Relaxed structures from a DFT study of gaseous PH2(iPr); name: isopropylphosphine

They can include metastable forms and fragments. An ion may have rearranged or come apart. Learned potentials proposed many of the starting structures.

The neutral form of PH2(iPr) (3 C, 9 H and 1 P atoms, singlet), relaxed in ωB97X-D3(BJ):
13
pbc="F F F"
P 1.586 -0.306 -0.989
H 1.083 -1.234 -1.939
H 1.134 0.829 -1.716
C 0.365 0.733 1.258
C 0.185 -0.386 0.226
C -1.203 -0.351 -0.413
H 0.273 1.723 0.781
H -0.405 0.67 2.044
H 1.353 0.684 1.743
H 0.318 -1.354 0.741
H -1.357 0.598 -0.955
H -1.993 -0.433 0.353
H -1.339 -1.173 -1.132

The cation of PH2(iPr) (3 C, 9 H and 1 P atoms, charge +1, doublet), relaxed in ωB97X-D3(BJ):
13
pbc="F F F"
P 1.582 -0.009 -0.755
H 1.795 -0.901 -1.822
H 1.542 1.295 -1.283
C -0.007 0.604 1.402
C 0.14 -0.402 0.256
C -1.057 -0.424 -0.72
H -0.14 1.63 1.024
H -0.904 0.344 1.982
H 0.855 0.582 2.086
H 0.327 -1.417 0.647
H -1.248 0.57 -1.154
H -1.947 -0.712 -0.136
H -0.938 -1.159 -1.529
